Relaxed structures from a DFT study of Ti at the coincidence interface of Ru(0001) with β-Si3N4(0001)

They can include metastable forms and reference structures, such as a clean host or a free molecule. Learned potentials proposed many of the starting structures, and made any amorphous part.

A periodic cell (N96Ru149Si72Ti), relaxed in r2SCAN with the first 67 atoms held:
318
Lattice="13.5215 0 0 -6.7608 11.71 0 0 0 24.551" pbc="T T T"
Ru 2.24 0.791 0.638
Ru 4.955 5.45 0.638
Ru -3.128 5.488 0.618
Ru -0.438 5.472 0.638
Ru 6.314 7.772 0.618
Ru -3.189 10.163 0.618
Ru 4.944 0.763 0.735
Ru -0.457 0.888 0.662
Ru -1.814 3.144 0.735
Ru 6.22 3.066 0.662
Ru 9.002 3.11 0.68
Ru 7.588 5.405 0.707
Ru -1.715 7.775 0.707
Ru 0.995 7.759 0.662
Ru 3.627 7.806 0.735
Ru -0.434 10.147 0.68
Ru -5.877 10.243 0.707
Ru 4.95 10.166 0.68
Ru 7.614 0.785 0.839
Ru 10.392 0.82 0.839
Ru 3.578 3.05 0.823
Ru 0.849 3.183 0.823
Ru 2.329 5.48 0.823
Ru -4.508 7.808 0.788
Ru 2.273 10.108 0.839
N 11.282 1.07 21.818
N 2.063 1.39 21.819
N 6.953 1.432 21.818
N 4.525 4.998 21.819
N 0.169 5.326 21.819
N 8.827 5.316 21.804
N -2.257 8.893 21.804
N 2.044 9.211 21.818
N 6.948 9.215 21.804
Si 9.543 3.704 21.879
Si -1.563 5.524 21.944
Si 5.563 6.399 21.944
Si 5.194 9.401 21.879
Si -1.219 10.318 21.879
Si -4.003 11.5 21.944
N 4.497 0.027 22.009
Si 5.221 1.648 21.953
Si -1.186 2.462 21.953
N -2.228 3.9 22.009
Si 2.723 7.603 21.953
N 4.488 7.787 22.009
N 9.013 0.001 23.216
Si 10.805 0.17 23.215
Si 7.971 1.469 23.215
N 8.974 2.833 23.203
N 2.252 3.904 23.213
Si 8.375 6.158 23.232
N -4.508 7.808 23.184
Si -2.761 8.08 23.232
Si 7.904 9.185 23.232
Si 1.502 10.075 23.215
N -0.181 10.261 23.203
N 4.724 10.329 23.203
Si 1.597 2.174 23.281
Si 4.079 4.202 23.281
Si 1.082 5.337 23.281
N -0.166 2.264 23.372
N 4.882 2.631 23.372
N -2.109 6.414 23.38
N 6.606 6.427 23.38
N 2.041 6.818 23.372
N -4.501 10.583 23.38
Ru 10.344 3.92 2.738
Ru 4.988 8.602 2.736
Ru -1.8 10.901 2.736
Ru 0.918 1.542 2.79
Ru 3.598 1.509 2.802
Ru 6.293 1.57 2.788
Ru 11.737 1.579 2.785
Ru -0.491 3.94 2.804
Ru 2.259 3.905 2.82
Ru 4.97 3.925 2.781
Ru 7.654 3.89 2.763
Ru -1.824 6.234 2.844
Ru 0.881 6.245 2.777
Ru 9.015 6.202 2.758
Ru 3.66 6.264 2.808
Ru 6.316 6.27 2.842
Ru -3.113 8.606 2.756
Ru -0.428 8.588 2.761
Ru 2.262 8.567 2.786
Ru 7.627 8.614 2.757
Ru -4.486 10.916 2.839
Ru 6.304 10.946 2.763
Ru 8.997 1.583 2.864
Ru 0.898 10.903 2.862
Ru 3.637 10.94 2.861
Ru -0.448 0.781 4.925
Ru 2.254 0.775 4.911
Ru 4.968 0.771 4.933
Ru 7.652 0.778 4.932
Ru 10.373 0.793 4.931
Ru 0.892 3.115 4.918
Ru 3.621 3.115 4.931
Ru 6.316 3.12 4.925
Ru 9.021 3.143 4.924
Ru 11.714 3.12 4.944
Ru -0.449 5.469 4.907
Ru 2.258 5.481 4.927
Ru 4.968 5.463 4.91
Ru 7.67 5.456 4.906
Ru 10.361 5.452 4.923
Ru -4.504 7.806 4.905
Ru -1.795 7.814 4.899
Ru 0.908 7.805 4.925
Ru 3.614 7.817 4.933
Ru 6.309 7.818 4.92
Ru -3.136 10.142 4.91
Ru -0.466 10.141 4.921
Ru 2.268 10.136 4.93
Ru 4.976 10.133 4.923
Ru 7.654 10.149 4.912
Ru 2.268 3.902 7.038
Ru 9.028 6.261 7.046
Ru -3.16 8.58 7.041
Ru 0.913 1.567 7.107
Ru 3.622 1.584 7.075
Ru 6.327 1.584 7.089
Ru 9.031 1.563 7.092
Ru 11.74 1.558 7.079
Ru -0.436 3.891 7.082
Ru 4.964 3.899 7.092
Ru 7.682 3.9 7.071
Ru 10.386 3.884 7.079
Ru 0.916 6.243 7.09
Ru 3.599 6.241 7.091
Ru 6.327 6.24 7.08
Ru -1.791 6.252 7.079
Ru -0.444 8.595 7.062
Ru 2.245 8.579 7.086
Ru 4.953 8.587 7.073
Ru 7.681 8.576 7.051
Ru -4.505 10.918 7.066
Ru -1.786 10.942 7.064
Ru 0.908 10.935 7.082
Ru 3.615 10.927 7.091
Ru 6.313 10.919 7.062
Ru -1.816 7.86 9.148
Ru -3.137 10.126 9.13
Ru -0.404 0.744 9.219
Ru 2.265 0.794 9.153
Ru 4.976 0.848 9.207
Ru 7.681 0.793 9.216
Ru 10.39 0.771 9.22
Ru -1.714 3.072 9.233
Ru 0.915 3.089 9.228
Ru 9.028 3.108 9.218
Ru 6.343 3.159 9.249
Ru -0.419 5.449 9.159
Ru 4.951 5.45 9.161
Ru -3.158 5.469 9.15
Ru 7.736 5.453 9.155
Ru -4.495 7.803 9.232
Ru 0.869 7.801 9.242
Ru 3.55 7.775 9.209
Ru 6.333 7.809 9.153
Ru 2.25 10.143 9.21
Ru 4.952 10.149 9.21
Ru 7.633 10.1 9.156
Ru -0.437 10.157 9.203
Ru 3.637 3.135 9.257
Ru 2.232 5.484 9.258
Ru -1.826 6.277 11.109
Ru 6.372 6.257 11.116
Ru -4.502 10.845 11.111
Ru 2.273 3.914 11.243
Ru 10.508 3.913 11.222
Ru 4.908 8.458 11.218
Ru -1.867 11.027 11.209
Ru 11.749 1.416 11.298
Ru 9.052 1.502 11.275
Ru 3.62 1.638 11.307
Ru 6.445 1.636 11.288
Ru 7.704 4.001 11.338
Ru 9.054 6.187 11.306
Ru -3.103 8.631 11.301
Ru -0.537 8.566 11.313
Ru 2.132 8.649 11.281
Ru 7.613 8.586 11.314
Ru 6.374 10.823 11.324
Ru 3.565 10.932 11.263
Ru 0.945 10.966 11.258
Ru -0.317 3.869 11.415
Ru 4.971 3.986 11.358
Ru 0.834 6.214 11.352
Ru 3.555 6.163 11.371
Ti 1.005 1.461 11.543
N 4.499 5.034 13.223
N 0.146 5.29 13.218
N 8.657 5.294 13.223
N -2.167 8.785 13.231
N 6.99 9.383 13.221
N 11.287 1.233 13.331
N 2.053 1.399 13.284
N 6.813 1.392 13.326
Si 5.108 1.573 13.329
Si 9.365 3.73 13.312
Si -1.589 5.599 13.284
Si 5.621 6.39 13.282
Si 2.856 7.562 13.326
N 2.147 9.127 13.319
Si 5.278 9.548 13.31
Si -1.175 10.182 13.312
Si -4.07 11.472 13.281
N -2.273 11.592 13.345
Si -1.239 2.635 13.354
N 11.123 3.995 13.367
N 4.626 7.889 13.356
N 2.244 3.914 14.542
N 9.004 0.008 14.556
Si 10.754 0.266 14.634
Si 7.91 1.397 14.632
Si 3.98 4.126 14.624
Si 1.193 5.31 14.62
Si 8.268 6.215 14.637
N 9.002 7.817 14.575
Si -2.765 7.984 14.641
Si 7.984 9.257 14.636
Si 1.587 10.075 14.624
Si 1.55 2.312 14.666
N -0.197 2.534 14.749
N 4.662 2.504 14.727
N 8.924 2.839 14.712
N -2.05 6.404 14.746
N 6.546 6.39 14.745
N 2.259 6.71 14.72
N -0.171 10.24 14.704
N 4.735 10.377 14.712
N -4.522 10.659 14.746
N 4.508 0.011 16.11
N 11.256 1.065 16.123
N 2.011 1.438 16.123
N 6.963 1.431 16.117
Si 5.213 1.631 16.143
Si 9.487 3.72 16.12
N 11.251 3.905 16.12
N 4.502 4.949 16.101
N 8.773 5.338 16.089
N 0.218 5.351 16.098
Si -1.544 5.519 16.145
Si 5.528 6.39 16.145
Si 2.735 7.622 16.14
N 4.491 7.824 16.111
N -2.255 8.854 16.093
N 2.029 9.237 16.112
N 6.976 9.255 16.09
Si 5.217 9.444 16.119
Si -1.212 10.283 16.118
Si -4.013 11.538 16.147
Si -1.222 2.483 16.161
N 9.005 0.005 17.533
Si 10.762 0.199 17.544
Si 7.96 1.431 17.54
N 2.245 3.91 17.53
Si 4.003 4.099 17.541
Si 1.204 5.338 17.539
Si 8.289 6.198 17.528
N 9.007 7.813 17.519
Si -2.757 8.001 17.53
Si 7.967 9.242 17.527
Si 1.534 10.097 17.538
Si 1.529 2.295 17.557
N -0.229 2.467 17.594
N 4.734 2.49 17.583
N 8.987 2.873 17.555
N -2.023 6.388 17.581
N 6.526 6.369 17.578
N 2.233 6.774 17.579
N -0.228 10.268 17.553
N 4.737 10.298 17.557
N -4.525 10.682 17.58
N 4.5 0.007 19.029
N 11.28 1.04 18.986
N 2.012 1.425 18.992
N 6.975 1.455 18.983
Si 5.215 1.625 19.027
Si -1.216 2.481 19.035
Si 9.506 3.72 18.99
N -2.258 3.91 19.033
N 4.516 4.944 18.985
N 8.77 5.33 18.966
N 0.217 5.355 18.984
Si -1.543 5.525 19.024
Si 5.544 6.383 19.024
Si 2.743 7.619 19.025
N 4.501 7.808 19.029
N -2.245 8.847 18.969
N 2.008 9.228 18.98
N 6.979 9.258 18.968
Si 5.216 9.425 18.99
Si -1.218 10.289 18.99
Si -4.016 11.526 19.025
N 9.01 0.002 20.441
Si 10.773 0.182 20.41
Si 7.973 1.439 20.408
Si 1.536 2.29 20.424
N 9.014 2.869 20.42
N 2.25 3.907 20.444
Si 4.008 4.096 20.419
Si 1.206 5.335 20.418
Si 8.294 6.197 20.398
N 9.011 7.809 20.417
Si -2.756 7.995 20.398
Si 7.973 9.236 20.396
Si 1.525 10.095 20.408
N -0.234 10.283 20.419
N 4.73 10.275 20.421
N -0.219 2.466 20.474
N 4.733 2.488 20.472
N -2.033 6.385 20.468
N 6.538 6.376 20.466
N 2.237 6.766 20.469
N -4.514 10.667 20.468

A periodic cell (N96Ru149Si72Ti), relaxed in r2SCAN with the first 67 atoms held:
318
Lattice="13.5215 0 0 -6.7608 11.71 0 0 0 24.551" pbc="T T T"
Ru 2.24 0.791 0.638
Ru 4.955 5.45 0.638
Ru -3.128 5.488 0.618
Ru -0.438 5.472 0.638
Ru 6.314 7.772 0.618
Ru -3.189 10.163 0.618
Ru 4.944 0.763 0.735
Ru -0.457 0.888 0.662
Ru -1.814 3.144 0.735
Ru 6.22 3.066 0.662
Ru 9.002 3.11 0.68
Ru 7.588 5.405 0.707
Ru -1.715 7.775 0.707
Ru 0.995 7.759 0.662
Ru 3.627 7.806 0.735
Ru -0.434 10.147 0.68
Ru -5.877 10.243 0.707
Ru 4.95 10.166 0.68
Ru 7.614 0.785 0.839
Ru 10.392 0.82 0.839
Ru 3.578 3.05 0.823
Ru 0.849 3.183 0.823
Ru 2.329 5.48 0.823
Ru -4.508 7.808 0.788
Ru 2.273 10.108 0.839
N 11.282 1.07 21.818
N 2.063 1.39 21.819
N 6.953 1.432 21.818
N 4.525 4.998 21.819
N 0.169 5.326 21.819
N 8.827 5.316 21.804
N -2.257 8.893 21.804
N 2.044 9.211 21.818
N 6.948 9.215 21.804
Si 9.543 3.704 21.879
Si -1.563 5.524 21.944
Si 5.563 6.399 21.944
Si 5.194 9.401 21.879
Si -1.219 10.318 21.879
Si -4.003 11.5 21.944
N 4.497 0.027 22.009
Si 5.221 1.648 21.953
Si -1.186 2.462 21.953
N -2.228 3.9 22.009
Si 2.723 7.603 21.953
N 4.488 7.787 22.009
N 9.013 0.001 23.216
Si 10.805 0.17 23.215
Si 7.971 1.469 23.215
N 8.974 2.833 23.203
N 2.252 3.904 23.213
Si 8.375 6.158 23.232
N -4.508 7.808 23.184
Si -2.761 8.08 23.232
Si 7.904 9.185 23.232
Si 1.502 10.075 23.215
N -0.181 10.261 23.203
N 4.724 10.329 23.203
Si 1.597 2.174 23.281
Si 4.079 4.202 23.281
Si 1.082 5.337 23.281
N -0.166 2.264 23.372
N 4.882 2.631 23.372
N -2.109 6.414 23.38
N 6.606 6.427 23.38
N 2.041 6.818 23.372
N -4.501 10.583 23.38
Ru 10.338 3.92 2.737
Ru 4.982 8.601 2.736
Ru -1.807 10.9 2.736
Ru 0.91 1.541 2.781
Ru 3.592 1.508 2.807
Ru 6.287 1.568 2.789
Ru 11.734 1.579 2.788
Ru -0.497 3.938 2.808
Ru 2.251 3.905 2.82
Ru 4.964 3.925 2.78
Ru 7.646 3.889 2.762
Ru -1.831 6.235 2.843
Ru 0.876 6.246 2.78
Ru 9.008 6.203 2.757
Ru 3.653 6.267 2.81
Ru 6.308 6.271 2.843
Ru -3.12 8.609 2.757
Ru -0.434 8.587 2.763
Ru 2.256 8.566 2.787
Ru 7.621 8.614 2.757
Ru -4.493 10.916 2.845
Ru 6.298 10.948 2.762
Ru 8.99 1.582 2.863
Ru 0.889 10.903 2.861
Ru 3.629 10.939 2.869
Ru 2.241 0.776 4.912
Ru 4.952 0.771 4.936
Ru 7.638 0.778 4.943
Ru 10.363 0.788 4.932
Ru 13.057 0.78 4.938
Ru 0.879 3.115 4.926
Ru 3.608 3.114 4.928
Ru 6.3 3.12 4.927
Ru 9.005 3.144 4.922
Ru 11.699 3.121 4.937
Ru -0.462 5.468 4.907
Ru 2.245 5.479 4.926
Ru 4.954 5.464 4.912
Ru 7.657 5.457 4.904
Ru 10.347 5.452 4.92
Ru -1.809 7.816 4.901
Ru 0.894 7.804 4.929
Ru 3.601 7.818 4.947
Ru 6.295 7.817 4.922
Ru 9.003 7.807 4.904
Ru -3.153 10.145 4.923
Ru -0.48 10.141 4.926
Ru 2.254 10.136 4.933
Ru 4.962 10.135 4.924
Ru 7.643 10.148 4.908
Ru 2.243 3.905 7.045
Ru 9.006 6.263 7.043
Ru -3.184 8.584 7.043
Ru 7.66 8.577 7.05
Ru 11.722 1.545 7.091
Ru 0.884 1.565 7.1
Ru 3.596 1.582 7.096
Ru 6.301 1.581 7.097
Ru 9.004 1.561 7.079
Ru -0.448 3.888 7.092
Ru 4.941 3.9 7.089
Ru 7.655 3.904 7.064
Ru 10.362 3.886 7.073
Ru 0.895 6.241 7.087
Ru 3.576 6.243 7.1
Ru 6.305 6.242 7.083
Ru -1.813 6.252 7.077
Ru -0.465 8.595 7.064
Ru 2.227 8.578 7.09
Ru 4.926 8.594 7.075
Ru -4.528 10.927 7.085
Ru -1.81 10.943 7.072
Ru 0.882 10.936 7.078
Ru 3.592 10.923 7.114
Ru 6.287 10.927 7.069
Ru 10.335 5.465 9.145
Ru -1.844 7.864 9.148
Ru 10.343 0.748 9.204
Ru 2.235 0.804 9.164
Ru 4.941 0.85 9.211
Ru 7.656 0.788 9.216
Ru -1.765 3.081 9.207
Ru 9.005 3.113 9.198
Ru 6.307 3.161 9.242
Ru -0.445 5.452 9.159
Ru 4.925 5.45 9.165
Ru 7.711 5.456 9.15
Ru 0.834 7.795 9.233
Ru 3.53 7.784 9.223
Ru 6.301 7.819 9.15
Ru 8.995 7.804 9.231
Ru -3.173 10.132 9.151
Ru -0.463 10.148 9.202
Ru 7.602 10.098 9.162
Ru 2.233 10.16 9.217
Ru 4.913 10.162 9.236
Ru 13.067 0.736 9.259
Ru 0.888 3.087 9.262
Ru 3.62 3.138 9.267
Ru 2.207 5.478 9.262
Ru -1.859 6.271 11.108
Ru 6.355 6.263 11.109
Ru -4.533 10.886 11.117
Ru 10.479 3.895 11.214
Ru 4.876 8.474 11.236
Ru -1.898 11.037 11.216
Ru 11.679 1.386 11.267
Ru 9.002 1.55 11.257
Ru 6.405 1.645 11.282
Ru 2.238 3.903 11.26
Ru 7.681 3.988 11.309
Ru 0.802 6.199 11.346
Ru 9.029 6.188 11.31
Ru -3.136 8.63 11.307
Ru -0.567 8.57 11.329
Ru 2.113 8.616 11.257
Ru 7.593 8.587 11.307
Ru 6.377 10.869 11.35
Ru 0.849 10.996 11.272
Ru 0.951 1.503 11.369
Ru 3.546 1.664 11.395
Ru -0.373 3.885 11.358
Ru 4.957 3.99 11.354
Ru 3.537 6.163 11.373
Ti 3.396 10.822 11.649
N 2.116 1.393 13.225
N 4.517 5.027 13.224
N 0.163 5.303 13.215
N 8.699 5.294 13.236
N -2.124 8.762 13.212
N 7.06 9.351 13.237
N 11.317 1.151 13.311
N 6.829 1.379 13.324
Si 5.116 1.543 13.331
Si -1.2 2.561 13.308
Si 9.392 3.726 13.31
Si -1.572 5.568 13.276
Si 5.651 6.366 13.286
Si 2.906 7.626 13.303
N 2.365 9.305 13.272
Si 5.366 9.509 13.347
Si -1.123 10.162 13.295
Si -4.033 11.449 13.285
N 11.163 3.946 13.351
N 4.676 7.875 13.37
N -2.237 11.555 13.361
N 2.262 3.923 14.52
N 9.045 0.028 14.559
Si 7.932 1.409 14.627
Si 1.581 2.305 14.618
Si 4.001 4.116 14.617
Si 1.219 5.335 14.6
Si 8.304 6.207 14.646
N -4.476 7.805 14.588
Si -2.724 7.966 14.63
Si 1.637 10.1 14.624
Si 10.802 0.255 14.662
N -0.17 2.501 14.714
N 4.678 2.492 14.725
N 8.949 2.842 14.712
N -2.029 6.381 14.736
N 6.578 6.374 14.749
N 2.256 6.776 14.684
Si 8.033 9.239 14.656
N -0.122 10.214 14.695
N 4.794 10.369 14.729
N -4.491 10.652 14.753
N 4.54 0.002 16.109
N 11.291 1.065 16.131
N 2.04 1.44 16.098
N 6.988 1.431 16.114
Si 5.237 1.626 16.142
Si -1.186 2.483 16.142
Si 9.516 3.718 16.122
N -2.239 3.898 16.111
N 4.518 4.946 16.095
N 8.802 5.333 16.1
N 0.249 5.355 16.085
Si -1.515 5.513 16.138
Si 5.554 6.381 16.144
Si 2.761 7.632 16.133
N 4.519 7.818 16.115
N -2.219 8.842 16.082
N 7.009 9.241 16.1
N 2.069 9.252 16.106
Si 5.252 9.434 16.135
Si -1.178 10.272 16.109
Si -3.984 11.538 16.147
N 9.029 0.007 17.53
Si 10.787 0.198 17.549
Si 7.981 1.432 17.54
Si 1.553 2.293 17.54
N 2.265 3.91 17.521
Si 4.021 4.097 17.536
Si 1.224 5.338 17.532
Si 8.311 6.195 17.533
N -4.49 7.81 17.523
Si -2.732 7.995 17.523
Si 7.993 9.238 17.537
Si 1.558 10.099 17.537
N -0.205 2.468 17.583
N 4.752 2.488 17.579
N 9.011 2.871 17.556
N -2 6.384 17.572
N 6.546 6.362 17.581
N 2.25 6.779 17.568
N -0.204 10.264 17.551
N 4.761 10.297 17.562
N -4.503 10.683 17.58
N 4.515 0.006 19.027
N 11.298 1.04 18.987
N 2.026 1.427 18.985
N 6.99 1.454 18.979
Si 5.229 1.624 19.026
Si -1.198 2.482 19.027
Si 9.522 3.718 18.992
N -2.242 3.909 19.029
N 4.527 4.943 18.982
N 8.785 5.328 18.972
N 0.232 5.354 18.976
Si -1.528 5.524 19.019
Si 5.557 6.38 19.023
Si 2.756 7.618 19.022
N 4.515 7.806 19.029
N -2.228 8.844 18.964
N 2.023 9.228 18.979
N 6.994 9.256 18.97
Si 5.231 9.422 18.995
Si -1.203 10.288 18.986
Si -4.002 11.527 19.025
N 9.018 0.002 20.438
Si 10.78 0.183 20.41
Si 7.98 1.438 20.41
Si 1.543 2.289 20.419
N 9.022 2.868 20.419
N 2.256 3.906 20.441
Si 4.014 4.096 20.417
Si 1.212 5.334 20.417
Si 8.301 6.197 20.399
N -4.502 7.809 20.418
Si -2.747 7.995 20.394
Si 7.981 9.236 20.401
Si 1.532 10.095 20.408
N -0.227 10.282 20.419
N 4.737 10.275 20.421
N -0.212 2.466 20.472
N 4.74 2.488 20.469
N -2.024 6.384 20.463
N 6.544 6.375 20.468
N 2.243 6.766 20.466
N -4.507 10.668 20.466

A periodic cell (N96Ru149Si72Ti), relaxed in r2SCAN with the first 67 atoms held:
318
Lattice="13.5215 0 0 -6.7608 11.71 0 0 0 24.551" pbc="T T T"
Ru 2.24 0.791 0.638
Ru 4.955 5.45 0.638
Ru -3.128 5.488 0.618
Ru -0.438 5.472 0.638
Ru 6.314 7.772 0.618
Ru -3.189 10.163 0.618
Ru 4.944 0.763 0.735
Ru -0.457 0.888 0.662
Ru -1.814 3.144 0.735
Ru 6.22 3.066 0.662
Ru 9.002 3.11 0.68
Ru 7.588 5.405 0.707
Ru -1.715 7.775 0.707
Ru 0.995 7.759 0.662
Ru 3.627 7.806 0.735
Ru -0.434 10.147 0.68
Ru -5.877 10.243 0.707
Ru 4.95 10.166 0.68
Ru 7.614 0.785 0.839
Ru 10.392 0.82 0.839
Ru 3.578 3.05 0.823
Ru 0.849 3.183 0.823
Ru 2.329 5.48 0.823
Ru -4.508 7.808 0.788
Ru 2.273 10.108 0.839
N 11.282 1.07 21.818
N 2.063 1.39 21.819
N 6.953 1.432 21.818
N 4.525 4.998 21.819
N 0.169 5.326 21.819
N 8.827 5.316 21.804
N -2.257 8.893 21.804
N 2.044 9.211 21.818
N 6.948 9.215 21.804
Si 9.543 3.704 21.879
Si -1.563 5.524 21.944
Si 5.563 6.399 21.944
Si 5.194 9.401 21.879
Si -1.219 10.318 21.879
Si -4.003 11.5 21.944
N 4.497 0.027 22.009
Si 5.221 1.648 21.953
Si -1.186 2.462 21.953
N -2.228 3.9 22.009
Si 2.723 7.603 21.953
N 4.488 7.787 22.009
N 9.013 0.001 23.216
Si 10.805 0.17 23.215
Si 7.971 1.469 23.215
N 8.974 2.833 23.203
N 2.252 3.904 23.213
Si 8.375 6.158 23.232
N -4.508 7.808 23.184
Si -2.761 8.08 23.232
Si 7.904 9.185 23.232
Si 1.502 10.075 23.215
N -0.181 10.261 23.203
N 4.724 10.329 23.203
Si 1.597 2.174 23.281
Si 4.079 4.202 23.281
Si 1.082 5.337 23.281
N -0.166 2.264 23.372
N 4.882 2.631 23.372
N -2.109 6.414 23.38
N 6.606 6.427 23.38
N 2.041 6.818 23.372
N -4.501 10.583 23.38
Ru 10.341 3.926 2.737
Ru 4.982 8.606 2.736
Ru -1.806 10.902 2.737
Ru 0.912 1.544 2.779
Ru 3.594 1.51 2.805
Ru 6.288 1.57 2.786
Ru 11.733 1.581 2.787
Ru -0.496 3.942 2.808
Ru 2.251 3.908 2.819
Ru 4.965 3.929 2.779
Ru 7.648 3.892 2.772
Ru -1.831 6.237 2.847
Ru 0.874 6.248 2.779
Ru 9.012 6.205 2.757
Ru 3.654 6.266 2.809
Ru 6.308 6.275 2.839
Ru -3.119 8.61 2.758
Ru -0.434 8.59 2.764
Ru 2.255 8.57 2.786
Ru 7.624 8.616 2.756
Ru -4.49 10.919 2.843
Ru 6.299 10.95 2.761
Ru 8.991 1.585 2.861
Ru 0.892 10.905 2.864
Ru 3.63 10.943 2.861
Ru 2.244 0.782 4.907
Ru 4.953 0.775 4.934
Ru 7.64 0.786 4.939
Ru 10.366 0.797 4.928
Ru 13.06 0.788 4.924
Ru 0.88 3.12 4.923
Ru 3.606 3.118 4.924
Ru 6.302 3.126 4.921
Ru 9.006 3.148 4.921
Ru 11.703 3.127 4.936
Ru -0.46 5.474 4.912
Ru 2.245 5.484 4.924
Ru 4.954 5.467 4.916
Ru 7.657 5.46 4.903
Ru 10.348 5.459 4.932
Ru -1.807 7.82 4.906
Ru 0.895 7.811 4.927
Ru 3.603 7.822 4.932
Ru 6.297 7.828 4.916
Ru 9.008 7.812 4.906
Ru -3.149 10.149 4.921
Ru -0.477 10.145 4.926
Ru 2.256 10.142 4.933
Ru 4.967 10.142 4.92
Ru 7.646 10.152 4.905
Ru 2.243 3.914 7.042
Ru 9.015 6.264 7.037
Ru -3.178 8.59 7.049
Ru 7.668 8.582 7.044
Ru 0.892 1.574 7.09
Ru 3.601 1.587 7.092
Ru 6.306 1.581 7.082
Ru 9.01 1.569 7.084
Ru 11.726 1.557 7.091
Ru -0.444 3.898 7.094
Ru 4.937 3.912 7.074
Ru 7.663 3.908 7.085
Ru 10.367 3.903 7.065
Ru 3.577 6.249 7.093
Ru -1.815 6.26 7.092
Ru 0.898 6.255 7.09
Ru 6.297 6.256 7.062
Ru -0.461 8.603 7.07
Ru 2.225 8.589 7.088
Ru 4.927 8.601 7.067
Ru -4.521 10.935 7.079
Ru -1.804 10.948 7.072
Ru 0.888 10.945 7.089
Ru 3.594 10.937 7.087
Ru 6.295 10.935 7.064
Ru 7.703 5.45 9.148
Ru 6.307 7.841 9.128
Ru 2.24 0.813 9.162
Ru 7.658 0.813 9.219
Ru 10.361 0.783 9.212
Ru 13.082 0.759 9.25
Ru 4.946 0.856 9.205
Ru -1.759 3.097 9.211
Ru 9.001 3.127 9.209
Ru 6.31 3.182 9.2
Ru 4.923 5.448 9.16
Ru -0.439 5.466 9.162
Ru 10.323 5.467 9.173
Ru 0.851 7.816 9.247
Ru 3.531 7.791 9.208
Ru 9.001 7.809 9.241
Ru -1.836 7.875 9.16
Ru -3.164 10.142 9.15
Ru 7.613 10.107 9.15
Ru -0.453 10.165 9.213
Ru 2.227 10.155 9.215
Ru 4.936 10.166 9.205
Ru 0.893 3.098 9.259
Ru 3.618 3.143 9.255
Ru 2.213 5.493 9.261
Ru -1.847 6.284 11.116
Ru 6.315 6.295 11.084
Ru -4.529 10.888 11.112
Ru 10.493 3.916 11.239
Ru 4.885 8.499 11.223
Ru -1.879 11.044 11.218
Ru 11.704 1.431 11.283
Ru 9.023 1.531 11.27
Ru 6.418 1.682 11.261
Ru 2.244 3.916 11.255
Ru 9.013 6.181 11.306
Ru -0.556 8.572 11.336
Ru 7.58 8.599 11.305
Ru -3.121 8.659 11.313
Ru 2.12 8.668 11.288
Ru 3.532 10.947 11.259
Ru 6.377 10.873 11.319
Ru 0.921 10.996 11.266
Ru 0.965 1.515 11.366
Ru 3.56 1.666 11.379
Ru -0.35 3.907 11.363
Ru 4.929 4 11.363
Ru 0.816 6.229 11.351
Ru 3.534 6.189 11.369
Ti 7.645 4.11 11.541
N 2.121 1.384 13.226
N 4.51 5.025 13.227
N 0.192 5.31 13.221
N -2.138 8.772 13.225
N 7.026 9.346 13.23
N 11.345 1.208 13.33
N 6.86 1.455 13.313
Si 5.137 1.568 13.318
Si -1.146 2.58 13.322
N 8.635 5.157 13.254
Si -1.536 5.599 13.282
Si 5.646 6.367 13.275
Si 2.882 7.551 13.333
N 2.168 9.11 13.323
Si 5.321 9.52 13.315
Si -1.132 10.166 13.306
Si -4.021 11.445 13.284
Si 9.509 3.674 13.392
N -2.292 3.971 13.374
N 4.65 7.872 13.357
N -2.222 11.576 13.357
N 2.272 3.898 14.531
N 2.273 11.701 14.546
Si 10.787 0.25 14.627
Si 7.944 1.384 14.634
Si 1.599 2.287 14.628
Si 4.005 4.111 14.624
Si 1.228 5.3 14.624
Si 8.296 6.158 14.636
N 9.032 7.769 14.562
Si -2.736 7.96 14.634
Si 8.02 9.219 14.637
Si 1.616 10.059 14.627
N -0.143 2.507 14.734
N 4.685 2.489 14.725
N -2.02 6.385 14.745
N 6.573 6.364 14.741
N 2.291 6.698 14.729
N -0.139 10.228 14.707
N 4.764 10.357 14.706
N -4.486 10.629 14.743
N 9.008 2.786 14.759
N 11.291 1.048 16.116
N 2.045 1.421 16.104
N 6.988 1.422 16.114
Si 5.235 1.618 16.141
Si -1.183 2.465 16.145
N -2.233 3.888 16.126
N 4.525 4.936 16.1
N 0.247 5.337 16.098
N 8.798 5.309 16.103
Si -1.513 5.504 16.147
Si 5.554 6.375 16.141
Si 2.763 7.61 16.146
N 4.519 7.81 16.112
N -2.233 8.838 16.087
N 2.056 9.224 16.116
N 7.004 9.235 16.088
Si 5.244 9.429 16.117
Si -1.188 10.268 16.115
Si -3.986 11.518 16.144
N -2.227 11.705 16.111
Si 9.527 3.698 16.155
Si 10.786 0.189 17.538
Si 7.979 1.418 17.544
Si 1.554 2.281 17.541
N 2.266 3.898 17.524
Si 4.023 4.088 17.539
Si 1.225 5.326 17.541
Si 8.308 6.185 17.532
N -4.495 7.8 17.516
Si -2.737 7.988 17.526
Si 7.986 9.229 17.529
Si 1.554 10.086 17.538
N 2.266 11.705 17.529
N -0.205 2.453 17.586
N 4.753 2.479 17.58
N 9.01 2.856 17.578
N -2.002 6.377 17.577
N 6.545 6.357 17.578
N 2.252 6.764 17.583
N -0.209 10.256 17.554
N 4.759 10.287 17.552
N -4.506 10.671 17.579
N 11.296 1.032 18.981
N 2.026 1.419 18.987
N 6.987 1.445 18.982
Si 5.227 1.616 19.026
Si -1.199 2.473 19.027
Si 9.521 3.713 19.004
N -2.243 3.902 19.034
N 4.529 4.937 18.983
N 0.231 5.346 18.982
N 8.784 5.323 18.973
Si -1.529 5.518 19.024
Si 5.556 6.376 19.021
Si 2.755 7.612 19.029
N 4.514 7.801 19.029
N -2.232 8.839 18.965
N 2.021 9.221 18.983
N 6.992 9.25 18.966
Si 5.229 9.418 18.989
Si -1.206 10.282 18.988
Si -4.004 11.519 19.024
N -2.249 11.709 19.029
N 9.017 -0.001 20.439
Si 10.781 0.18 20.407
Si 7.979 1.434 20.411
Si 1.542 2.285 20.419
N 9.021 2.864 20.427
N 2.257 3.903 20.442
Si 4.015 4.093 20.418
Si 1.212 5.33 20.42
Si 8.3 6.195 20.398
N -4.504 7.807 20.417
Si -2.749 7.992 20.396
Si 7.979 9.233 20.399
Si 1.531 10.092 20.408
N -0.228 10.279 20.42
N 4.737 10.272 20.417
N -0.213 2.461 20.473
N 4.739 2.485 20.469
N -2.026 6.382 20.465
N 6.543 6.373 20.468
N 2.243 6.762 20.471
N -4.509 10.665 20.468
